Relaxed structures from a DFT study of interstitial F at the coincidence interface of Si-terminated CoSi2(111) with Si-terminated 3C-SiC(111)

They can include metastable forms and reference structures, such as a clean host or a free molecule. Learned potentials proposed many of the starting structures, and made any amorphous part.

A periodic cell (C52Co36FSi124), relaxed in r2SCAN with the first 53 atoms held:
213
Lattice="11.2757 0 0 -5.6379 9.765 0 0 0 22.6216" pbc="T T T"
Co 0.56 2.131 0.224
Co 3.724 2.077 0.18
Co 7.621 2.184 0.18
Co 5.58 5.506 0.18
Co -4.067 8.218 0.224
Co 3.518 9.182 0.224
Co -1.726 5.23 0.847
Co 1.977 5.653 0.847
Co -0.24 8.648 0.847
Si 2.005 0.775 1.145
Si 9.608 1.346 1.145
Si 5.312 7.645 1.145
Si 5.624 1.184 1.162
Si 0.259 4.25 1.183
Si 3.857 4.306 1.162
Si 7.444 4.276 1.162
Si -2.081 7.419 1.183
Si 1.834 7.861 1.183
Si 0.004 0 19.827
Si 6.062 1.487 19.945
Si 0.769 2.977 19.949
Si 3.901 3.776 19.945
Si 6.963 4.503 19.945
Si -3.438 7.615 19.949
Si 2.681 8.939 19.949
Si 2.999 0.852 20.002
Si 9.044 2.169 20.002
Si -1.332 5.279 19.962
Si 1.738 5.97 19.962
Si 4.882 6.745 20.002
Si -0.395 8.283 19.962
C -0.994 3.494 20.524
C 2.13 4.197 20.493
C -3.062 5.826 20.493
C 3.115 7.154 20.524
C -2.11 8.883 20.524
C 0.944 9.508 20.493
C 9.593 0.386 20.564
C 1.181 1.268 20.564
C 4.352 2.074 20.629
C 7.309 2.729 20.629
C 5.264 4.963 20.629
C 0.004 6.51 20.604
C 6.151 8.112 20.564
Si 5.642 3.255 22.177
Si 0.004 0 22.281
Si 2.08 3.745 22.298
Si -3.429 6.095 22.298
Si 1.361 9.69 22.298
Si -1.45 3.329 22.35
Si 3.486 6.842 22.35
Si -2.024 9.36 22.35
Si 0.004 6.51 22.529
Si 0.23 2.108 2.617
Si 3.82 2.097 2.594
Si 7.615 2.135 2.599
Si 5.703 5.407 2.603
Si -3.776 8.532 2.63
Si 3.777 8.788 2.623
Si 2.041 5.282 2.977
Si -1.771 5.38 3.001
Si 0.168 8.623 2.985
Co 2.024 0.927 3.389
Co 5.747 1.054 3.409
Co 9.551 1.143 3.388
Co 3.937 4.199 3.448
Co 7.586 4.305 3.413
Co 2.046 7.505 3.443
Co -1.786 7.58 3.423
Co 5.607 7.562 3.392
Co 0.118 4.246 3.482
Si 7.686 0.006 4.221
Si 2.035 3.101 4.236
Si -3.723 6.477 4.232
Si -5.538 9.716 4.218
Si -1.783 3.21 4.293
Si 5.8 3.172 4.279
Si 0.133 6.443 4.302
Si 3.894 6.376 4.279
Si -1.752 9.725 4.283
Si 2.045 0.994 5.719
Si 5.775 0.988 5.735
Si 9.582 1.024 5.73
Si -1.738 7.502 5.749
Si 5.786 7.51 5.729
Si 3.98 4.23 5.752
Si 7.7 4.239 5.754
Si 0.186 4.251 5.779
Si 2.039 7.508 5.764
Co 2.085 3.188 6.51
Co -3.593 6.407 6.525
Co 3.924 6.394 6.528
Co -5.439 9.672 6.523
Co 2.026 9.695 6.488
Co 5.87 3.123 6.57
Co -1.669 3.175 6.566
Co 0.15 6.424 6.554
Co -1.743 9.652 6.555
Si 3.952 2.069 7.226
Si 3.936 8.589 7.175
Si 0.232 2.077 7.288
Si 5.812 5.313 7.254
Si 2.05 5.355 7.326
Si 0.153 8.592 7.313
Si 7.776 2.076 7.358
Si -1.706 5.316 7.355
Si -3.596 8.537 7.359
Si 2.009 9.705 8.735
Si -1.529 3.133 8.831
Si 5.969 3.056 8.85
Si 2.188 3.265 8.78
Si -3.54 6.309 8.817
Si 0.138 6.389 8.8
Si 3.979 6.388 8.777
Si -5.327 9.641 8.805
Si -1.755 9.578 8.817
Co 4.01 2.023 9.436
Co 3.968 8.649 9.369
Co 5.863 5.229 9.493
Co 0.445 2.109 9.567
Co 8.029 1.982 9.749
Co 2.073 5.451 9.743
Co 0.097 8.565 9.675
Co -1.61 5.257 9.816
Co -3.634 8.366 9.826
Si 2.014 7.557 9.92
Si 2.231 0.858 10.211
Si 5.918 1.026 10.228
Si 0.319 4.209 10.216
Si 3.962 4.187 10.165
Si 7.718 4.18 10.215
Si -1.699 7.424 10.202
Si 5.653 7.361 10.234
Si 10.011 0.966 10.309
F 2.608 8.931 11.221
Si -1.409 5.305 12.24
Si 1.719 5.987 12.297
Si -3.533 7.682 12.299
Si -0.447 8.301 12.334
Si 8.93 2.228 12.391
Si 0.744 3.047 12.404
Si 6.889 4.562 12.447
Si 11.101 0.108 12.475
Si 2.93 0.83 12.467
Si 5.981 1.51 12.512
Si 3.858 3.808 12.477
Si 4.784 6.852 12.465
Si 2.534 9.013 12.844
C -0.035 6.519 12.933
C -1.013 3.526 12.975
C 2.104 4.268 13.04
C -3.108 5.87 12.975
C -2.192 8.846 13.014
C 1.178 1.321 13.071
C 4.254 2.05 13.088
C 7.26 2.787 13.091
C 5.165 5.074 13.064
C 3.005 7.239 13.103
C 6.026 8.137 13.078
C 0.794 9.528 13.149
C 9.411 0.544 13.213
Si -0.951 3.537 14.89
Si 2.112 4.28 14.936
Si -3.074 5.82 14.886
Si -0.038 6.525 14.86
Si -2.203 8.805 14.912
Si 1.229 1.303 14.958
Si 4.272 2.042 14.975
Si 7.31 2.779 14.974
Si 5.177 5.049 14.959
Si 3.005 7.236 14.986
Si 6.043 8.072 14.953
Si 0.784 9.53 15.024
Si 9.476 0.542 15.05
C 8.618 4.046 15.541
C 0.372 4.78 15.516
C -1.758 7.047 15.512
C -3.928 9.318 15.545
C 4.702 0.285 15.597
C 7.731 1.022 15.617
C -0.502 1.805 15.572
C 2.54 2.543 15.575
C 5.586 3.288 15.575
C 3.438 5.512 15.586
C 6.484 6.306 15.552
C 1.258 7.76 15.558
C 4.297 8.521 15.573
Si -0.484 1.784 17.444
Si 8.651 4.016 17.447
Si 0.39 4.777 17.424
Si 6.519 6.289 17.445
Si -1.744 7.037 17.42
Si 1.277 7.753 17.449
Si 4.325 8.503 17.445
Si -3.91 9.306 17.427
Si 4.718 0.274 17.482
Si 7.761 0.992 17.486
Si 2.551 2.546 17.462
Si 5.611 3.275 17.456
Si 3.461 5.526 17.475
C 11.256 0.019 17.98
C -3.459 7.563 18.044
C 2.99 0.812 18.095
C 6.025 1.516 18.076
C 9.055 2.237 18.09
C 0.803 3.03 18.056
C 3.888 3.782 18.071
C 6.929 4.513 18.059
C -1.327 5.284 18.058
C 1.708 6.006 18.067
C 4.802 6.766 18.088
C -0.445 8.275 18.067
C 2.597 8.985 18.058

A periodic cell (C52Co36FSi124), relaxed in r2SCAN with the first 53 atoms held:
213
Lattice="11.2757 0 0 -5.6379 9.765 0 0 0 22.6216" pbc="T T T"
Co 0.56 2.131 0.224
Co 3.724 2.077 0.18
Co 7.621 2.184 0.18
Co 5.58 5.506 0.18
Co -4.067 8.218 0.224
Co 3.518 9.182 0.224
Co -1.726 5.23 0.847
Co 1.977 5.653 0.847
Co -0.24 8.648 0.847
Si 2.005 0.775 1.145
Si 9.608 1.346 1.145
Si 5.312 7.645 1.145
Si 5.624 1.184 1.162
Si 0.259 4.25 1.183
Si 3.857 4.306 1.162
Si 7.444 4.276 1.162
Si -2.081 7.419 1.183
Si 1.834 7.861 1.183
Si 0.004 0 19.827
Si 6.062 1.487 19.945
Si 0.769 2.977 19.949
Si 3.901 3.776 19.945
Si 6.963 4.503 19.945
Si -3.438 7.615 19.949
Si 2.681 8.939 19.949
Si 2.999 0.852 20.002
Si 9.044 2.169 20.002
Si -1.332 5.279 19.962
Si 1.738 5.97 19.962
Si 4.882 6.745 20.002
Si -0.395 8.283 19.962
C -0.994 3.494 20.524
C 2.13 4.197 20.493
C -3.062 5.826 20.493
C 3.115 7.154 20.524
C -2.11 8.883 20.524
C 0.944 9.508 20.493
C 9.593 0.386 20.564
C 1.181 1.268 20.564
C 4.352 2.074 20.629
C 7.309 2.729 20.629
C 5.264 4.963 20.629
C 0.004 6.51 20.604
C 6.151 8.112 20.564
Si 5.642 3.255 22.177
Si 0.004 0 22.281
Si 2.08 3.745 22.298
Si -3.429 6.095 22.298
Si 1.361 9.69 22.298
Si -1.45 3.329 22.35
Si 3.486 6.842 22.35
Si -2.024 9.36 22.35
Si 0.004 6.51 22.529
Si 0.162 2.134 2.62
Si 3.751 2.134 2.605
Si 7.558 2.164 2.605
Si 5.628 5.448 2.606
Si -3.854 8.558 2.617
Si 3.714 8.822 2.617
Si 1.876 5.353 2.986
Si -1.908 5.456 2.991
Si 0.066 8.684 2.988
Co 1.938 0.963 3.409
Co 5.676 1.103 3.42
Co 9.48 1.175 3.406
Co 3.784 4.289 3.422
Co 7.486 4.34 3.421
Co -1.88 7.64 3.447
Co 1.94 7.565 3.439
Co 5.521 7.605 3.401
Co -0.027 4.293 3.457
Si 7.6 0.043 4.241
Si 1.906 3.153 4.25
Si 5.648 3.241 4.196
Si 7.441 6.539 4.229
Si 3.793 0.017 4.307
Si 9.375 3.253 4.298
Si 0.013 6.499 4.303
Si 3.776 6.465 4.296
Si -5.627 9.758 4.285
Si 5.639 1.044 5.74
Si 9.455 1.074 5.749
Si 3.748 4.337 5.736
Si 7.555 4.331 5.738
Si 5.62 7.624 5.739
Si 1.886 1.036 5.753
Si 0.033 4.323 5.767
Si -1.866 7.588 5.755
Si 1.89 7.593 5.751
Co 5.642 3.229 6.441
Co 1.892 3.241 6.546
Co -3.734 6.524 6.51
Co 1.902 9.736 6.529
Co -1.814 3.246 6.572
Co 0.019 6.502 6.556
Co 3.738 6.535 6.568
Co -1.874 9.716 6.589
Co -5.62 9.75 6.655
Si 7.532 2.159 7.13
Si 5.633 5.411 7.08
Si 3.78 2.139 7.217
Si -1.849 5.42 7.321
Si 1.895 5.417 7.349
Si 0.072 2.137 7.381
Si -3.758 8.662 7.385
Si 0.016 8.662 7.352
Si 3.77 8.695 7.403
Si 5.624 3.189 8.695
Si -1.668 3.187 8.827
Si 1.946 3.289 8.829
Si -3.724 6.518 8.775
Si 0.026 6.504 8.81
Si 3.722 6.58 8.835
Si 1.842 9.727 8.813
Si -1.908 9.674 8.856
Si -5.615 9.734 8.972
Co 5.629 5.408 9.234
Co 7.603 2.156 9.322
Co 3.78 2.11 9.449
Si 7.602 4.301 9.66
Co -1.77 5.361 9.747
Co 1.898 5.509 9.772
Co -0.058 8.629 9.775
Co 0.208 2.16 9.886
Co -3.82 8.486 9.912
Co 3.69 8.806 9.884
Si 5.727 1.134 10.14
Si 3.81 4.291 10.131
Si 0.11 4.335 10.203
Si -1.879 7.505 10.202
Si 1.85 7.648 10.206
Si 2.057 0.947 10.285
Si 9.421 1.257 10.291
Si 5.481 7.428 10.282
F 6.675 4.386 11.163
Si 0.771 2.953 12.337
Si -1.361 5.281 12.261
Si 1.741 5.944 12.269
Si -3.478 7.647 12.326
Si -0.375 8.301 12.268
Si 2.71 8.953 12.339
Si 3.01 0.804 12.464
Si 6.061 1.496 12.452
Si 9.091 2.206 12.469
Si 3.906 3.784 12.459
Si 4.836 6.779 12.483
Si -0.001 0.01 12.618
Si 6.926 4.52 12.798
C -0.004 6.51 12.921
C -0.926 3.517 13.013
C 2.13 4.209 12.994
C -3.062 5.824 13.012
C 3.062 7.204 13.019
C -2.127 8.816 13.012
C 0.94 9.508 12.993
C 9.549 0.475 13.124
C 1.273 1.266 13.113
C 4.334 2.03 13.068
C 7.368 2.74 13.111
C 6.095 8.052 13.127
C 5.197 5.026 13.169
Si 0.003 6.512 14.843
Si -0.888 3.52 14.909
Si 2.143 4.252 14.909
Si -3.016 5.8 14.944
Si 3.035 7.239 14.914
Si -2.143 8.787 14.905
Si 0.887 9.498 14.905
Si 9.54 0.482 14.996
Si 1.291 1.271 14.989
Si 4.332 2.016 14.959
Si 7.376 2.727 15.002
Si 5.183 5.024 15.029
Si 6.094 8.028 14.998
C 4.786 0.259 15.545
C 0.416 4.768 15.515
C -1.711 7.032 15.522
C 1.301 7.747 15.515
C 7.802 0.977 15.582
C -0.456 1.77 15.558
C 2.595 2.523 15.568
C 5.638 3.256 15.588
C 8.669 4.017 15.559
C 3.446 5.506 15.577
C 6.525 6.27 15.587
C 4.338 8.486 15.562
C -3.873 9.285 15.559
Si -0.459 1.763 17.436
Si 0.418 4.767 17.423
Si -1.714 7.027 17.429
Si 1.303 7.746 17.423
Si 4.347 8.485 17.439
Si -3.877 9.29 17.437
Si 4.763 0.257 17.451
Si 7.797 0.965 17.468
Si 2.582 2.534 17.459
Si 5.639 3.254 17.465
Si 8.68 3.998 17.462
Si 3.469 5.521 17.47
Si 6.544 6.272 17.472
C 0.004 0.002 17.976
C 0.826 3.016 18.048
C 3.025 0.8 18.082
C 6.058 1.498 18.066
C 9.078 2.219 18.084
C 3.909 3.775 18.067
C 6.953 4.496 18.066
C -1.304 5.272 18.059
C 1.724 6.003 18.064
C 4.818 6.752 18.087
C -3.434 7.55 18.052
C -0.418 8.266 18.058
C 2.619 8.97 18.051

A periodic cell (C52Co36FSi124), relaxed in r2SCAN with the first 53 atoms held:
213
Lattice="11.2757 0 0 -5.6379 9.765 0 0 0 22.6216" pbc="T T T"
Co 0.56 2.131 0.224
Co 3.724 2.077 0.18
Co 7.621 2.184 0.18
Co 5.58 5.506 0.18
Co -4.067 8.218 0.224
Co 3.518 9.182 0.224
Co -1.726 5.23 0.847
Co 1.977 5.653 0.847
Co -0.24 8.648 0.847
Si 2.005 0.775 1.145
Si 9.608 1.346 1.145
Si 5.312 7.645 1.145
Si 5.624 1.184 1.162
Si 0.259 4.25 1.183
Si 3.857 4.306 1.162
Si 7.444 4.276 1.162
Si -2.081 7.419 1.183
Si 1.834 7.861 1.183
Si 0.004 0 19.827
Si 6.062 1.487 19.945
Si 0.769 2.977 19.949
Si 3.901 3.776 19.945
Si 6.963 4.503 19.945
Si -3.438 7.615 19.949
Si 2.681 8.939 19.949
Si 2.999 0.852 20.002
Si 9.044 2.169 20.002
Si -1.332 5.279 19.962
Si 1.738 5.97 19.962
Si 4.882 6.745 20.002
Si -0.395 8.283 19.962
C -0.994 3.494 20.524
C 2.13 4.197 20.493
C -3.062 5.826 20.493
C 3.115 7.154 20.524
C -2.11 8.883 20.524
C 0.944 9.508 20.493
C 9.593 0.386 20.564
C 1.181 1.268 20.564
C 4.352 2.074 20.629
C 7.309 2.729 20.629
C 5.264 4.963 20.629
C 0.004 6.51 20.604
C 6.151 8.112 20.564
Si 5.642 3.255 22.177
Si 0.004 0 22.281
Si 2.08 3.745 22.298
Si -3.429 6.095 22.298
Si 1.361 9.69 22.298
Si -1.45 3.329 22.35
Si 3.486 6.842 22.35
Si -2.024 9.36 22.35
Si 0.004 6.51 22.529
Si 0.149 2.047 2.611
Si 3.732 2.044 2.599
Si 7.525 2.075 2.604
Si 5.602 5.355 2.603
Si -3.871 8.465 2.614
Si 3.696 8.72 2.638
Si 1.855 5.214 2.975
Si -1.983 5.272 2.989
Si 0.012 8.511 2.992
Co 1.921 0.852 3.381
Co 5.636 0.949 3.391
Co 9.452 1.076 3.394
Co 3.773 4.167 3.429
Co 7.394 4.205 3.449
Co 1.918 7.432 3.415
Co -1.935 7.464 3.45
Co 5.502 7.496 3.395
Co -0.063 4.169 3.465
Si 1.885 3.017 4.215
Si 7.397 6.391 4.241
Si 5.617 9.644 4.234
Si 1.918 9.68 4.225
Si 5.596 3.072 4.261
Si 9.303 3.138 4.297
Si 3.757 6.328 4.272
Si -0.028 6.352 4.287
Si -1.894 9.623 4.286
Si 1.837 0.832 5.719
Si 5.57 0.889 5.743
Si 9.388 0.911 5.743
Si 3.717 4.146 5.741
Si 1.845 7.437 5.743
Si 5.598 7.406 5.724
Si -0.042 4.134 5.763
Si 7.452 4.134 5.759
Si -1.938 7.394 5.752
Co 1.831 3.002 6.471
Co 5.556 3.038 6.543
Co -0.048 6.337 6.531
Co 3.719 6.346 6.53
Co 7.49 6.294 6.532
Co 1.828 9.593 6.504
Co 9.366 3.081 6.558
Co -1.936 9.524 6.564
Co 5.598 9.525 6.551
Si 1.838 5.185 7.145
Si 7.478 2.002 7.235
Si 5.586 5.222 7.228
Si -0.05 1.936 7.3
Si 3.693 1.924 7.303
Si -1.892 5.215 7.35
Si -0.047 8.49 7.346
Si 3.689 8.516 7.347
Si -3.817 8.43 7.364
Si 1.817 2.941 8.749
Si 5.497 3.006 8.815
Si 9.412 3.041 8.827
Si 7.542 6.186 8.803
Si -0.049 6.288 8.777
Si 3.715 6.361 8.777
Si -1.996 9.436 8.832
Si 5.578 9.41 8.833
Si 1.762 9.67 8.774
Co 1.855 5.144 9.311
Co 7.433 2.04 9.467
Co 5.577 5.218 9.453
Co -0.033 1.771 9.594
Co 3.6 1.792 9.604
Co -1.733 5.142 9.842
Co -3.848 8.222 9.791
Co -0.113 8.458 9.79
Co 3.576 8.64 9.792
Si 1.793 7.483 9.916
Si 3.719 4.014 10.119
Si 1.788 0.647 10.24
Si 5.599 0.939 10.202
Si 0.135 3.917 10.236
Si 7.469 4.182 10.167
Si -1.917 7.285 10.213
Si 9.247 1.071 10.295
Si 5.389 7.313 10.273
F 1.918 6.097 11.155
Si -1.359 5.307 12.274
Si -3.455 7.667 12.317
Si -0.357 8.347 12.254
Si 2.745 9.033 12.345
Si 3.049 0.906 12.392
Si 0.068 0.163 12.476
Si 6.09 1.538 12.451
Si 9.105 2.233 12.469
Si 0.818 3.173 12.462
Si 3.914 3.873 12.481
Si 6.973 4.557 12.459
Si 4.854 6.846 12.504
Si 1.758 6.087 12.809
C -3.042 5.872 13.008
C -0.012 6.569 13.014
C -2.114 8.888 12.963
C 0.963 9.545 12.994
C 9.603 0.528 13.12
C 1.33 1.426 13.083
C 4.358 2.108 13.062
C 7.384 2.785 13.066
C -0.931 3.568 13.053
C 5.249 5.081 13.085
C 3.106 7.317 13.127
C 6.125 8.155 13.069
C 2.181 4.336 13.16
Si -0.887 3.563 14.937
Si -3.025 5.831 14.909
Si -0.024 6.568 14.928
Si -2.133 8.843 14.875
Si 0.91 9.543 14.906
Si 9.571 0.536 14.981
Si 1.319 1.348 14.965
Si 4.355 2.066 14.955
Si 7.388 2.788 14.957
Si 2.185 4.303 15.028
Si 5.238 5.065 14.975
Si 3.088 7.327 15.004
Si 6.12 8.096 14.954
C 4.802 0.301 15.534
C -1.731 7.083 15.532
C 1.317 7.793 15.549
C -3.855 9.35 15.534
C 7.824 1.027 15.565
C -0.432 1.818 15.559
C 2.625 2.565 15.604
C 5.658 3.303 15.571
C 8.672 4.062 15.56
C 0.424 4.812 15.56
C 3.502 5.564 15.603
C 6.537 6.327 15.563
C 4.383 8.556 15.586
Si 4.774 0.282 17.445
Si -0.446 1.791 17.436
Si -1.721 7.058 17.433
Si 1.313 7.777 17.444
Si -3.866 9.323 17.423
Si 7.809 0.997 17.454
Si 2.599 2.555 17.479
Si 5.652 3.283 17.453
Si 8.681 4.025 17.457
Si 0.421 4.793 17.451
Si 3.501 5.552 17.487
Si 6.551 6.303 17.454
Si 4.372 8.524 17.452
C 0.021 0.034 17.982
C -3.435 7.579 18.05
C 3.037 0.819 18.087
C 6.068 1.522 18.061
C 9.088 2.243 18.082
C 0.836 3.038 18.058
C 3.925 3.797 18.073
C 6.958 4.523 18.063
C -1.304 5.298 18.066
C 1.739 6.025 18.071
C 4.835 6.784 18.097
C -0.415 8.288 18.062
C 2.633 8.998 18.054

A slab (C52Co36FSi124), relaxed in r2SCAN with the first 53 atoms held:
213
Lattice="11.2757 0 0 -5.6379 9.765 0 0 0 33.52" pbc="T T F"
Si 0.004 0 13.895
Si 6.061 1.487 14.012
Si 0.769 2.977 14.017
Si 3.901 3.776 14.012
Si 6.963 4.503 14.012
Si -1.332 5.278 14.03
Si 1.738 5.97 14.03
Si -3.438 7.615 14.017
Si -0.395 8.283 14.03
Si 2.681 8.939 14.017
Si 2.999 0.852 14.07
Si 9.044 2.168 14.07
Si 4.882 6.745 14.07
C 9.593 0.386 14.632
C 1.181 1.268 14.632
C -0.994 3.494 14.591
C 2.13 4.197 14.561
C -3.062 5.826 14.561
C 3.115 7.154 14.591
C 6.151 8.112 14.632
C -2.11 8.883 14.591
C 0.944 9.508 14.561
C 4.352 2.074 14.696
C 7.309 2.729 14.696
C 5.264 4.963 14.696
C 0.004 6.51 14.671
Si 5.642 3.255 16.244
Si 0.004 0 16.348
Si -1.45 3.329 16.417
Si 2.08 3.745 16.365
Si -3.429 6.095 16.365
Si 3.485 6.842 16.417
Si -2.024 9.36 16.417
Si 1.361 9.69 16.365
Si 0.004 6.51 16.596
Co 0.56 2.131 16.913
Co 3.724 2.077 16.869
Co 7.621 2.183 16.869
Co 5.58 5.505 16.869
Co -4.067 8.218 16.913
Co 3.518 9.182 16.913
Co -1.726 5.23 17.536
Co 1.977 5.653 17.536
Co -0.24 8.648 17.536
Si 2.005 0.775 17.835
Si 9.608 1.346 17.835
Si 5.312 7.645 17.835
Si 5.624 1.184 17.851
Si 0.259 4.25 17.872
Si 3.857 4.306 17.851
Si 7.444 4.276 17.851
Si -2.081 7.419 17.872
Si 1.834 7.861 17.872
F 0.002 0.001 4.909
Si 0.002 -0.001 6.509
Si 3.035 0.75 6.507
Si 6.074 1.502 6.512
Si 9.108 2.253 6.504
Si 0.875 3.009 6.505
Si 3.914 3.759 6.514
Si 6.946 4.509 6.514
Si -1.298 5.262 6.498
Si 1.739 6.006 6.5
Si 4.776 6.757 6.507
Si -3.463 7.511 6.506
Si -0.427 8.264 6.499
Si 2.603 9.008 6.505
C 9.555 0.494 7.088
C 1.291 1.244 7.091
C 4.336 2.002 7.103
C 7.376 2.754 7.105
C -0.863 3.507 7.087
C 2.178 4.257 7.103
C 5.214 5.01 7.11
C -3.028 5.759 7.104
C 0.007 6.51 7.09
C 3.041 7.256 7.092
C 6.075 8.026 7.09
C -2.16 8.763 7.092
C 0.871 9.514 7.103
Si 9.539 0.495 8.993
Si 1.301 1.259 8.995
Si 4.335 2.005 9.007
Si 7.376 2.75 9.007
Si -0.865 3.507 8.991
Si 2.173 4.265 9.005
Si 5.214 5.011 9.01
Si -3.023 5.756 9.007
Si 0.005 6.51 8.994
Si 3.04 7.258 8.994
Si 6.084 8.011 8.995
Si -2.161 8.764 8.995
Si 0.865 9.51 9.005
C 4.767 0.251 9.623
C 7.806 0.991 9.614
C -0.442 1.755 9.597
C 2.598 2.513 9.614
C 5.641 3.254 9.616
C 8.682 3.999 9.622
C 0.434 4.76 9.608
C 3.478 5.516 9.624
C 6.522 6.262 9.616
C -1.725 7.013 9.611
C 1.305 7.757 9.61
C 4.345 8.502 9.598
C -3.891 9.273 9.598
Si 4.756 0.255 11.525
Si 7.802 0.972 11.514
Si -0.453 1.754 11.488
Si 2.584 2.526 11.514
Si 5.642 3.255 11.508
Si 8.683 3.988 11.525
Si 0.425 4.761 11.507
Si 3.486 5.522 11.526
Si 6.54 6.269 11.515
Si -1.722 7.02 11.508
Si 1.308 7.75 11.508
Si 4.351 8.493 11.488
Si -3.887 9.284 11.488
C 0.004 0 12.041
C 3.019 0.794 12.146
C 6.059 1.499 12.123
C 9.085 2.214 12.145
C 0.829 3.007 12.113
C 3.912 3.771 12.123
C 6.953 4.495 12.122
C -1.302 5.266 12.13
C 1.734 6.001 12.13
C 4.822 6.758 12.146
C -3.442 7.547 12.114
C -0.42 8.263 12.131
C 2.624 8.977 12.113
Si 0.161 2.142 19.316
Si 3.758 2.139 19.304
Si 7.552 2.183 19.304
Si 5.616 5.447 19.304
Si -3.858 8.559 19.316
Si 3.707 8.831 19.316
Si 1.87 5.367 19.683
Si -1.926 5.468 19.683
Si 0.061 8.707 19.683
Co 1.944 0.963 20.085
Co 5.683 1.14 20.128
Co 9.477 1.201 20.085
Co -0.042 4.299 20.149
Co 3.783 4.282 20.125
Co 7.455 4.352 20.127
Co 5.504 7.606 20.085
Co 1.939 7.582 20.151
Co -1.892 7.657 20.151
Si 0.003 0.002 20.914
Si 7.594 0.065 20.937
Si 1.898 3.163 20.936
Si 7.429 6.545 20.937
Si 3.813 0.046 20.996
Si 5.64 3.259 20.969
Si 9.337 3.28 20.995
Si 3.771 6.448 20.994
Si 0.002 6.512 21.005
Si 1.894 1.06 22.445
Si 9.422 1.107 22.445
Si 5.617 7.603 22.445
Si 5.656 1.097 22.477
Si -0.001 4.332 22.485
Si 3.768 4.327 22.476
Si 7.509 4.346 22.478
Si -1.878 7.608 22.486
Si 1.897 7.596 22.486
Co 0.007 0.001 23.216
Co 7.543 0.006 23.213
Co 1.879 3.238 23.211
Co -3.765 6.527 23.213
Co 3.782 0.007 23.256
Co -1.885 3.268 23.256
Co 5.644 3.257 23.253
Co 0.006 6.512 23.251
Co 3.761 6.495 23.254
Si -0.002 2.171 24.029
Si 3.759 2.171 24.039
Si 7.527 2.168 24.039
Si 5.645 5.433 24.038
Si -3.748 8.69 24.031
Si 3.769 8.674 24.03
Si -1.881 5.441 24.053
Si 1.875 5.414 24.052
Si 0.022 8.681 24.053
Si 0.006 0.002 25.532
Si 7.527 0.002 25.53
Si 1.883 3.253 25.529
Si -3.754 6.516 25.53
Si 0.007 6.511 25.547
Si -1.874 3.263 25.553
Si 5.643 3.257 25.562
Si 3.759 6.509 25.552
Si -1.868 9.764 25.553
Co 0.008 2.169 26.314
Co 3.762 2.176 26.322
Co 7.521 2.168 26.323
Co -1.882 5.435 26.342
Co 1.883 5.415 26.341
Co 5.648 5.428 26.322
Co -3.755 8.682 26.316
Co 0.018 8.685 26.343
Co 3.766 8.685 26.315
Si 1.887 1.085 26.973
Si 5.642 1.087 26.99
Si 9.405 1.089 26.974
Si -0.003 4.34 26.995
Si 3.767 4.343 26.988
Si 7.524 4.34 26.989
Si -1.869 7.606 26.996
Si 1.893 7.59 26.996
Si 5.642 7.598 26.974
